Relaxed crystal structures

MgF2 (Fm-3m), relaxed in r2SCAN+rVV10:
{"group": "Fm-3m", "cell": {"a": 4.892}, "sites": [["Mg", "4a", 0, 0, 0], ["F", "8c", 0.25, 0.25, 0.25]]}
